Relaxed structures from a DFT study of the gas-phase insertion CrO2Cl2 + SiH2 → CrO2(SiH2Cl)Cl

They can include metastable forms and fragments. Learned potentials proposed many of the starting structures.

A free molecule (2 Cl, 1 Cr, 2 H, 2 O and 1 Si atoms, singlet), relaxed in ωB97X-D3(BJ):
8
pbc="F F F"
Cr 0.666 0.864 -0.719
Cl -0.938 1.867 -1.648
O 1.413 1.46 0.498
O 1.47 -0.233 -1.467
Si -0.404 -0.828 0.562
H -1.195 -1.638 -0.386
H 0.627 -1.598 1.279
Cl -1.639 0.106 1.882

An intermediate (2 Cl, 1 Cr, 2 H, 2 O and 1 Si atoms, singlet), relaxed in ωB97X-D3(BJ):
8
pbc="F F F"
Cr -0.248 -0.608 -0.296
Cl -0.922 -1.183 1.696
Cl 0.827 1.047 -1.559
O -1.539 -0.626 -1.127
O 0.698 -1.75 -0.695
Si 0.722 1.655 0.57
H 1.218 0.234 0.894
H -0.756 1.231 0.515
